Relaxed structures: amorphous B40Mo38W12Nb10

A learned potential made each cell by melting and quenching, and DFT then relaxed it at 0 K.

A cell of the glass, with its volume free (40 B, 38 Mo, 10 Nb and 12 W atoms), relaxed in r2SCAN:
100
Lattice="10.7216 0 0 0 10.7216 0 0 0 10.7216" pbc="T T T"
W 3.487 5.618 0.201
B 6.921 0.287 0.314
W 4.778 1.221 0.292
Nb 7.704 2.571 0.329
B 1.155 5.206 0.251
B 8.779 7.026 0.392
Mo 1.479 7.364 0.406
Mo 10.253 1.443 0.489
B 3.37 3.251 1.11
W 2.305 0.875 1.194
Mo 10.222 8.873 1.237
B 6.308 9.565 1.212
Nb 3.842 8.936 1.267
Mo 7.925 5.195 1.44
B 9.552 3.511 1.586
Mo 5.575 3.882 1.582
B 1.651 9.518 1.625
Mo 10.389 6.017 1.838
W 1.151 3.39 2.061
B 3.003 6.698 2.08
W 5.296 6.892 2.051
W 8.373 10.53 2.215
Mo 6.247 1.28 2.333
Mo 7.787 7.822 2.302
W 3.864 2.025 3.03
Mo 0.312 0.003 3.057
B 9.997 4.126 3.134
Mo 3.639 4.697 3.133
Mo 1.526 7.924 3.124
Mo 5.618 9.734 3.384
B 1.745 1.612 3.54
Nb 8.081 2.875 3.478
B 5.714 3.192 3.797
Mo 6.399 5.433 3.794
Mo 3.006 10.256 3.949
Mo 1.007 5.381 3.981
B 6.247 7.777 4.037
B 9.268 0.838 4.121
Mo 9.842 8.17 4.084
B 7.532 0.631 4.157
B 2.241 3.213 4.154
Nb 3.982 7.116 4.296
B 7.811 7.159 4.426
Mo 9.126 5.385 4.755
B 1.166 9.22 4.821
Mo 0.136 2.706 4.876
B 4.268 3.302 4.985
W 5.717 1.331 5.193
Mo 7.667 9.342 5.186
B 2.611 8.471 5.358
B 4.72 5.068 5.503
Mo 2.803 1.612 5.714
W 10.469 10.473 5.712
Mo 6.884 4.001 5.954
B 8.593 7.261 5.971
Nb 2.45 4.567 6.074
Mo 6.267 6.856 6.094
Nb 8.543 1.58 6.233
B 0.032 4.854 6.247
Nb 0.648 7.214 6.206
B 9.237 3.823 6.386
B 9.428 8.642 6.447
Nb 4.685 9.492 6.368
B 0.884 1.363 6.7
Mo 3.502 7.026 6.986
Mo 1.958 9.741 7.022
W 4.71 3.167 7.211
B 8.884 10.115 7.246
B 5.075 0.84 7.315
B 6.581 1.785 7.278
Mo 0.257 3.232 7.748
Mo 9.042 5.768 7.677
W 7.479 8.434 7.797
B 2.602 3.55 8.145
B 5.371 7.891 8.092
B 3.543 5.06 8.34
W 5.749 5.577 8.33
Mo 10.565 0.622 8.413
B 1.627 7.96 8.382
Mo 7.589 3.479 8.472
Nb 3.08 1.125 8.596
Mo 1.299 5.707 8.563
Mo 10.175 8.508 8.555
B 5.65 1.649 8.814
Mo 8.051 0.64 9.006
B 9.459 2.4 9.317
B 8.504 7.166 9.342
Mo 5.56 9.992 9.277
Mo 3.601 7.934 9.382
Mo 4.735 3.486 9.82
B 8 5.507 9.756
B 1.278 1.218 9.995
Mo 1.411 9.755 10.003
B 9.87 10.14 10.141
B 3.56 10.209 10.098
Mo 1.838 3.248 10.181
Mo 9.984 4.309 10.25
B 6.597 4.643 10.31
Nb 6.285 7.145 10.402
Mo 8.014 9.099 10.468

A cell of the glass, with its volume free (40 B, 38 Mo, 10 Nb and 12 W atoms), relaxed in r2SCAN:
100
Lattice="10.6948 0 0 0 10.6948 0 0 0 10.6948" pbc="T T T"
Mo 9.859 4.028 0.095
B 3.755 4.497 0.142
B 5.295 3.859 0.279
B 0.222 7.415 0.426
W 9.992 9.467 0.504
Mo 8.311 6.992 0.937
B 6.098 7.822 0.878
Mo 6.219 1.835 0.999
B 5.318 10.406 0.976
Mo 3.419 0.496 1.219
B 4.254 7.226 1.161
W 2.106 8.648 1.226
Mo 1.46 2.576 1.34
Mo 7.309 9.792 1.263
B 2.589 4.657 1.429
Nb 9.019 1.607 1.574
B 6.33 3.863 1.832
Nb 0.558 5.549 1.904
Mo 4.19 3.199 2.111
Mo 0.698 0.255 2.275
W 5.868 5.941 2.345
B 10.359 3.402 2.397
Mo 4.72 8.845 2.443
B 6.889 8.036 2.481
Mo 8.404 4.604 2.604
B 7.203 0.704 2.724
Mo 0.057 7.971 2.938
Mo 2.93 6.686 3.034
B 2.857 1.567 3.163
Mo 4.967 0.636 3.297
B 4.088 4.878 3.599
W 9.252 10.004 3.553
Mo 6.861 2.76 3.716
Nb 1.867 3.702 3.776
B 9.817 5.974 3.835
Nb 2.454 9.84 3.812
B 10.361 4.373 3.906
B 5.895 7.639 3.914
B 8.144 1.058 4.065
Mo 8.103 7.178 4.135
Mo 9.953 2.21 4.348
Mo 6.749 9.777 4.293
B 0.803 5.716 4.436
W 4.419 2.908 4.759
Mo 5.753 5.587 5.02
Mo 4.192 8.334 5.225
B 9.976 8.524 5.177
Mo 8.41 4.397 5.338
B 5.588 0.937 5.501
Nb 1.573 7.66 5.485
Mo 3.086 5.357 5.637
B 6.404 7.875 5.584
B 1.126 2.045 5.698
Mo 0.384 10.434 5.769
Mo 3.31 0.748 5.892
B 6.329 3.554 5.878
B 2.582 3.019 6.079
B 7.463 6.504 6.245
W 9.851 6.496 6.2
Mo 7.801 0.87 6.253
B 4.799 4.204 6.51
Mo 0.812 4.305 6.631
Mo 8.21 8.784 6.706
Mo 9.891 2.179 6.964
B 7.635 2.997 6.967
B 3.402 7.157 7.01
B 10.647 8.464 6.988
Nb 5.532 9.953 7.15
Mo 5.272 2.199 7.492
Mo 5.628 7.285 7.596
Nb 2.35 9.348 7.6
W 1.817 1.82 7.928
W 6.433 4.741 7.895
B 7.954 6.83 7.858
Mo 8.915 4.699 8.017
Mo 1.511 6.702 8.102
Mo 3.709 4.861 8.286
B 7.654 10.503 8.321
B 3.765 0.522 8.355
Nb 9.987 10.253 8.388
B 10.62 3.325 8.681
B 3.651 7.215 8.729
B 0.06 5.103 8.843
W 9.783 7.391 9.008
Nb 8.014 2.134 9.059
B 7.807 6.22 9.492
Mo 7.353 8.572 9.457
W 5.833 0.391 9.603
B 5.888 2.956 9.554
Mo 1.715 4.009 9.812
B 1.01 8.55 9.753
W 3.75 2.293 9.933
Mo 10.603 1.483 10.04
Mo 1.921 10.611 9.994
B 8.303 0.035 10.105
Nb 5.405 6.176 10.136
Mo 4.374 8.856 10.159
B 0.411 5.902 10.286
W 2.626 6.44 10.586
Mo 7.417 4.366 10.677

A cell of the glass, with its volume free (40 B, 38 Mo, 10 Nb and 12 W atoms), relaxed in r2SCAN:
100
Lattice="10.6894 0 0 0 10.6894 0 0 0 10.6894" pbc="T T T"
Nb 0.633 4.033 0.021
B 0.049 6.434 0.094
B 9.021 6.298 0.238
Nb 3.908 2.858 0.286
B 6.199 3.851 0.434
Nb 4.978 5.924 0.433
B 7.894 0.413 0.547
B 0.696 0.183 0.586
Mo 5.649 0.262 0.852
Mo 9.834 1.78 0.875
Nb 7.166 8.266 0.946
W 2.159 6.888 0.974
B 0.17 7.948 0.951
W 2.863 0.291 1.146
W 4.299 8.571 1.133
Mo 9.563 9.701 1.17
B 1.713 2.23 1.312
B 9.397 3.826 1.615
B 1.162 9.283 1.58
Mo 7.661 5.346 1.742
Mo 7.44 2.499 1.859
Mo 2.631 4.404 1.869
B 7.589 10.645 2.208
Nb 10.51 5.828 2.304
Mo 5.157 4.109 2.616
Mo 0.679 0.413 2.832
B 4.289 0.005 2.859
B 8.416 7.357 2.909
Mo 0.319 3.005 3.001
B 8.25 9.142 2.992
W 2.689 9.026 3.246
B 8.96 4.08 3.277
Nb 6.177 6.703 3.282
W 10.378 8.376 3.314
Mo 6.092 9.542 3.426
Nb 3.04 1.929 3.582
W 3.358 6.474 3.554
W 5.875 1.486 3.841
B 1.687 4.804 3.75
B 3.351 4.274 4.002
Nb 8.972 0.354 4.318
B 0.082 4.699 4.374
Mo 6.976 4.044 4.508
Mo 8.886 5.967 4.629
B 4.696 3.396 4.73
B 0.796 1.535 4.817
B 4.922 5.338 4.85
Mo 1.06 6.626 4.995
Mo 5.043 7.913 5.167
Mo 7.966 8.367 5.219
Mo 9.568 2.999 5.305
Mo 1.143 9.928 5.32
Mo 3.983 10.273 5.298
B 7.492 2.016 5.403
B 2.776 8.026 5.372
B 10.238 8.121 5.58
Nb 1.802 3.568 5.741
B 2.371 1.189 5.876
B 10.487 4.919 6.033
Mo 6.526 0.041 6.171
B 5.293 4.317 6.28
W 4.517 2.084 6.457
Mo 6.662 6.253 6.512
Mo 3.651 6.144 6.827
B 3.56 8.455 6.859
W 0.351 1.285 7.033
B 1.255 5.519 6.981
Mo 9.435 9.578 7.044
Nb 7.727 3.932 7.19
W 9.625 6.57 7.206
Mo 1.284 8.042 7.291
Mo 8.456 1.411 7.415
B 2.515 1.913 7.519
B 7.94 8.007 7.634
Mo 5.73 8.511 7.614
B 6.258 1.944 7.827
Mo 2.909 10.397 7.766
Mo 10.546 3.901 7.991
B 0.709 10.034 8.136
Mo 2.693 3.849 8.431
W 5.476 4.15 8.62
B 5.29 6.45 8.695
Mo 4.429 1.308 9.085
B 3.77 5.673 9.065
Mo 1.403 6.222 9.073
Mo 3.586 7.934 9.13
B 9.716 2.366 9.335
Mo 7.462 6.44 9.285
Mo 7.465 9.662 9.28
B 9.837 5.688 9.374
Mo 9.805 0.175 9.49
Mo 1.412 1.61 9.546
Mo 9.664 8.056 9.487
Mo 7.128 1.96 9.828
B 5.756 7.783 9.849
B 5.28 9.493 9.793
B 3.657 10.034 10.029
W 1.47 9.201 10.051
Mo 8.416 4.07 10.217
B 2.849 5.04 10.427

A cell of the glass, with its volume free (40 B, 38 Mo, 10 Nb and 12 W atoms), relaxed in r2SCAN:
100
Lattice="10.6987 0 0 0 10.6987 0 0 0 10.6987" pbc="T T T"
Mo 3.565 4.532 0.091
W 6.531 5.402 0.147
Mo 1.003 10.316 0.234
B 4.149 2.308 0.354
Mo 5.56 0.458 0.452
B 3.214 0.791 0.5
B 6.873 7.549 0.643
B 0.519 7.995 0.633
W 7.658 2.36 0.939
B 5.763 8.877 0.91
B 9.887 9.126 0.864
B 0.928 1.549 1.311
Mo 3.462 9.411 1.398
W 10.612 3.573 1.488
B 4.72 5.578 1.481
B 1.777 4.893 1.641
B 7.448 0.112 1.829
Mo 9.616 0.543 2.03
Mo 2.593 2.857 1.953
Mo 10.519 6.213 1.976
W 2.449 7.037 1.99
B 2.003 0.286 2.086
Mo 5.451 3.389 2.057
Nb 8.081 5.042 2.296
Mo 8.178 8.543 2.273
Mo 5.657 7.132 2.474
B 6.315 1.233 2.632
B 8.908 2.826 2.684
Mo 0.365 9.044 2.796
Mo 4.017 1.019 2.885
Mo 5.684 9.747 3.04
B 3.986 8.142 3.234
B 1.224 4.252 3.281
Mo 3.474 4.999 3.285
B 7.363 6.686 3.709
Nb 1.058 1.645 3.757
B 9.35 1.809 3.949
W 2.584 9.504 3.994
Mo 9.526 6.999 4.148
W 7.832 0.119 4.179
Mo 7.126 2.78 4.184
Mo 9.878 4.062 4.23
B 10.007 0.229 4.29
B 3.089 7.14 4.385
B 5.555 4.456 4.581
B 5.866 6.36 4.649
W 3.95 2.848 4.771
Mo 1.201 6.089 4.766
B 0.617 8.326 4.922
B 9.599 9.287 4.875
B 2.902 0.827 5.038
Mo 7.329 8.321 5.238
Mo 4.74 8.334 5.345
Nb 5.362 0.408 5.524
W 7.542 5.275 5.509
Mo 1.653 3.663 5.621
Mo 0.824 10.358 5.818
W 4.037 5.608 5.948
Mo 9.861 1.885 6.129
B 3.141 10.114 6.051
B 7.437 1.453 6.234
B 8.003 3.188 6.356
B 6.004 6.691 6.419
W 2.291 8.027 6.574
Mo 5.782 3.063 6.714
Nb 9.956 7.624 6.662
Nb 9.825 4.543 7.063
B 6.126 9.264 7.074
Nb 8.36 10.038 7.1
B 4.423 9.776 7.2
Mo 3.114 1.273 7.307
B 1.075 2.809 7.577
Mo 1.434 5.828 7.557
B 1.91 9.987 7.598
B 7.517 4.217 7.79
Mo 3.226 3.832 7.932
Mo 7.732 6.591 7.977
Mo 4.711 7.683 8.001
Mo 0.263 0.629 8.307
Mo 5.906 0.574 8.265
Mo 8.194 2.09 8.362
Mo 5.505 5.277 8.414
B 10.361 2.822 8.498
B 10.088 6.253 8.69
B 8.774 8.48 8.73
B 2.552 7.479 8.909
Mo 0.394 8.514 8.93
B 3.277 5.862 8.951
Nb 3.292 9.845 9.316
B 4.152 1.42 9.462
W 6.578 8.788 9.459
W 5.932 2.977 9.717
Nb 8.941 4.49 9.836
Mo 2.011 2.239 9.866
Nb 8.521 10.427 10.151
Nb 1.171 5.944 10.27
Mo 10.056 1.783 10.417
Mo 4.242 7.192 10.527
Mo 9.003 7.269 10.547
B 2.126 8.16 10.549

A cell of the glass, with its volume free (40 B, 38 Mo, 10 Nb and 12 W atoms), relaxed in r2SCAN:
100
Lattice="10.7056 0 0 0 10.7056 0 0 0 10.7056" pbc="T T T"
Mo 0.983 7.647 0.094
B 10.524 1.159 0.196
B 10.469 5.834 0.369
Nb 8.788 7.376 0.355
Mo 6.819 0.687 0.586
B 7.314 9.235 0.784
Mo 6.121 3.499 0.868
B 3.621 3.632 0.929
B 2.853 6.575 0.886
Mo 9.38 10.096 0.859
Nb 2.047 1.761 1.101
B 3.084 10.248 1.292
B 4.597 7.08 1.408
Mo 8.756 2.185 1.674
Mo 6.693 5.809 1.83
Nb 5.211 9.483 1.832
Mo 9.305 4.862 1.939
B 7.084 7.933 2.034
B 10.224 8.179 1.964
B 10.648 1.176 2.073
Nb 4.567 1.754 2.058
B 2.281 3.946 2.127
Mo 0.964 9.948 2.176
Mo 1.011 6.114 2.265
W 2.882 8.129 2.53
W 4.076 5.117 2.567
B 7.471 3.876 2.675
Mo 0.383 3.239 2.811
W 7.591 9.668 3.309
B 0.474 8.051 3.365
B 1.18 1.128 3.493
W 8.897 7.092 3.476
B 9.795 9.195 3.514
Mo 6.885 1.976 3.608
Mo 3.225 0.072 3.681
B 5.56 0.254 3.837
B 2.076 4.876 3.773
B 10.378 5.264 3.942
Nb 5.427 7.24 3.85
Mo 2.765 2.729 4.015
B 3.034 6.534 3.999
B 4.851 3.433 4.144
Nb 9.655 0.754 4.196
Mo 8.913 3.646 4.347
B 5.184 9.443 4.414
B 4.734 1.714 4.525
Mo 6.459 4.806 4.539
W 1.129 9.666 4.806
Mo 1.04 6.748 5.061
Mo 0.789 3.865 5.428
Mo 3.544 5.126 5.527
Mo 3.367 8.212 5.565
B 5.995 1.532 5.797
W 7.129 10.36 5.832
B 5.628 8.62 5.874
W 9.311 8.659 5.942
B 9.967 2.303 5.955
Mo 9.191 5.688 5.992
Mo 4.27 0.086 6.204
Mo 1.408 1.366 6.208
Mo 7.733 2.736 6.479
Mo 4.623 3.036 6.596
B 7.179 4.953 6.748
Mo 5.563 6.451 6.661
B 1.146 8.414 6.686
B 7.103 8.387 6.82
B 0.391 10.014 6.83
B 0.687 5.446 6.965
B 0.04 7.092 7.019
Mo 9.476 0.649 7.323
B 3.149 1.535 7.788
W 10.313 3.402 7.895
W 2.22 3.997 7.862
B 8.434 4.572 7.902
Mo 2.531 6.872 7.893
Mo 2.449 9.912 7.884
B 4.223 5.122 8.016
Mo 5.154 8.922 8.033
Mo 6.222 1.075 8.101
Nb 7.76 6.789 8.296
Mo 6.298 4.022 8.649
Mo 10.45 8.721 8.585
B 4.703 6.857 8.727
Mo 10.423 5.966 8.87
Nb 7.87 9.619 8.985
Mo 1.172 1.638 9.084
B 10.07 0.052 9.502
Mo 3.911 2.874 9.542
W 8.532 1.739 9.579
Mo 3.997 0.364 9.921
B 6.064 2.166 9.891
Nb 8.717 4.436 10.19
B 5.805 9.746 10.156
B 6.641 5.414 10.289
W 3.648 8.31 10.3
Mo 1.418 10.086 10.3
B 10.454 2.833 10.38
Mo 4.408 5.449 10.414
W 6.187 7.579 10.48
Nb 1.487 4.471 10.621

A cell of the glass, with its volume free (40 B, 38 Mo, 10 Nb and 12 W atoms), relaxed in r2SCAN:
100
Lattice="10.6748 0 0 0 10.6748 0 0 0 10.6748" pbc="T T T"
B 3.998 4.18 0.18
B 8.518 4.573 0.219
Mo 0.362 4.999 0.168
Mo 7.431 10.495 0.289
B 6.882 3.645 0.411
B 0.658 1.412 0.51
B 4.341 7.429 0.495
W 6.907 7.719 0.515
Mo 4.865 9.602 0.468
Mo 2.675 0.573 0.863
B 2.427 4.634 1.098
Mo 9.442 6.717 1.156
B 5.419 4.002 1.286
B 0.489 8.43 1.329
B 9.404 3.901 1.574
Mo 9.221 1.424 1.778
Mo 4.096 5.774 1.891
Mo 7.254 5.188 2.055
B 6.682 9.273 2.136
Nb 3.749 2.662 2.19
Nb 0.94 3.074 2.227
W 9.001 9.154 2.246
Nb 6.793 2.333 2.374
Mo 1.465 6.35 2.372
W 0.541 10.579 2.367
Mo 2.744 8.77 2.487
W 5.05 0.117 2.604
B 10.293 5.059 2.602
B 7.404 0.066 2.704
B 7.586 7.427 2.698
Mo 5.217 7.772 2.886
B 0.408 8.367 3.191
B 2.754 4.579 3.416
Mo 5.059 4.246 3.717
B 0.026 1.675 3.773
Mo 9.27 3.499 3.916
W 9.474 6.744 3.936
W 2.476 0.931 3.95
B 7.149 3.968 4.02
B 1.368 9.58 4.262
Mo 8.784 0.753 4.435
Mo 6.783 6.202 4.495
Nb 7.176 9.064 4.519
Mo 0.917 4.957 4.594
Mo 5.285 1.404 4.742
B 0.347 0.335 4.837
B 7.348 2.438 4.831
Mo 3.781 9.313 4.876
Mo 3.699 6.244 5.058
Mo 1.416 7.534 5.156
B 5.36 7.8 5.278
W 9.872 9.067 5.327
Mo 3.313 3.129 5.373
B 8.459 5.533 5.716
Mo 0.711 2.408 5.887
B 8.348 7.372 5.856
B 9.823 4.337 6.016
B 7.006 1.03 6.05
B 3.777 0.524 6.164
Mo 6.231 3.865 6.158
Mo 1.715 10.205 6.436
B 8.045 10.354 6.432
Mo 8.588 2.539 6.716
B 4.452 7.687 6.736
Nb 5.714 9.737 6.839
W 10.171 6.519 6.922
W 2.12 5.098 7.015
Nb 6.478 6.435 7.086
B 2.736 1.441 7.15
B 8.573 4.766 7.297
Nb 10.058 0.307 7.365
B 0.155 8.689 7.42
W 5.242 1.685 7.574
B 4.019 6.216 7.597
B 2.268 3.043 7.745
Mo 2.299 7.757 7.706
Nb 8.371 8.658 8.086
Nb 10.648 3.827 8.194
W 4.336 4.068 8.437
Mo 7.602 0.889 8.555
B 0.873 5.895 8.709
B 1.174 9.621 8.658
Mo 3.458 10.439 8.724
Mo 1.211 1.248 8.844
B 3.383 2.016 8.758
Mo 7.338 3.652 8.894
Nb 4.918 8.045 8.996
B 6.912 7.108 9.121
Mo 8.714 6.029 9.237
B 5.7 10.496 9.184
Mo 0.126 7.708 9.626
Mo 2.848 6.058 9.901
Mo 2.186 3.081 10.241
Mo 5.749 5.453 10.19
Mo 9.733 2.613 10.251
W 10.263 10.245 10.342
Mo 5.134 1.915 10.365
B 8.821 8.572 10.547
Mo 2.341 8.721 10.532
B 7.442 2.057 10.615
